Relaxed crystal structures

CuMn2(PO4)3 (P-1), relaxed in r2SCAN+U:
{"group": "P-1", "cell": {"a": 8.079, "b": 8.349, "c": 8.337, "alpha": 60.44, "beta": 87.27, "gamma": 61.28}, "sites": [["Cu", "1a", 0, 0, 0], ["Cu", "1f", 0.5, 0, 0.5], ["Mn", "2i", 0.0603, 0.2952, 0.3524], ["Mn", "2i", 0.4304, 0.7166, 0.1385], ["P", "2i", 0.2427, 0.1985, 0.0469], ["P", "2i", 0.2754, 0.4662, 0.4762], ["P", "2i", 0.2601, 0.7701, 0.7624], ["O", "2i", 0.073, 0.3944, 0.8837], ["O", "2i", 0.0944, 0.6327, 0.4916], ["O", "2i", 0.0552, 0.8366, 0.689], ["O", "2i", 0.223, -0.0012, 0.094], ["O", "2i", 0.2371, 0.8308, 0.9179], ["O", "2i", 0.2936, 0.5903, 0.2722], ["O", "2i", 0.2531, 0.1974, 0.2318], ["O", "2i", 0.2625, 0.2814, 0.4889], ["O", "2i", 0.3345, 0.8908, 0.6063], ["O", "2i", 0.4445, 0.1518, 0.0146], ["O", "2i", 0.4547, 0.3491, 0.6336], ["O", "2i", 0.392, 0.5234, 0.8649]]}
